Relaxed point defects in Ba4Ta2S9 (C2/c)

Each is one defect in a periodic cell, named by the atoms that it adds and removes. Nearby atoms may have rearranged, and its site needn't be the most stable one. Unless it was free, the lattice is the bulk crystal's, which may come from another functional.

One Ta vacancy (Ba16S36Ta7, net moment 1 μB), relaxed in r2SCAN:
59
Lattice="10.1273 0 0.0003 -15.1909 11.9208 -0.0004 0.1115 0 13.9682" pbc="T T T"
S -3.696 8.049 0.008
S 1.976 2.112 0.114
S -6.621 9.965 0.069
Ba -13.915 11.005 1.383
S -1.221 1.051 1.738
Ta -2.697 2.948 1.701
S 2.714 3.035 1.769
Ba -1.37 6.701 1.808
Ba -6.188 7.284 1.832
S -4.007 5.054 1.92
Ba -8.828 11.026 2.047
S 6.059 1.953 3.446
S -8.922 7.867 3.448
S 1.852 2.366 3.454
S -1.15 3.948 3.535
S -5.891 9.925 3.542
S -11.724 10.073 3.482
Ba 8.832 0.997 4.814
Ba -3.769 4.614 5.137
S -6.098 6.761 5.08
Ta -10.602 8.931 5.145
S -8.755 10.724 5.184
Ta -7.013 8.896 5.322
Ba 1.169 5.175 5.408
S -1.59 6.912 5.375
Ba 3.924 0.951 5.548
S 0.961 1.878 6.948
S 6.685 1.923 6.929
S -8.789 7.993 6.93
S 3.789 3.913 7.032
S -5.846 9.843 7.047
S -11.641 10.002 6.965
Ba -8.777 10.968 8.349
S -3.42 5.075 8.488
Ta 2.132 2.935 8.638
S 3.892 1.127 8.718
Ba -6.228 6.723 8.685
Ba -1.218 7.302 8.745
Ta 5.676 3.014 8.772
S 1.052 5.031 8.856
Ba -13.859 10.977 9.108
S 6.874 1.91 10.393
S 3.989 3.942 10.415
S -11.048 9.998 10.412
S 1.107 1.942 10.548
S -6.732 9.899 10.534
S -3.814 7.977 10.579
Ba 4.089 0.942 11.864
Ba 1.307 4.677 12.054
S -0.862 6.934 12.06
Ta -5.513 8.906 12.198
S -3.754 10.832 12.23
Ta -1.931 8.985 12.296
Ba -3.691 5.136 12.426
Ba 8.903 0.983 12.605
S -6.528 6.808 12.565
S 6.179 2.02 13.944
S -10.893 10.127 13.906
S -1.136 4.029 13.952
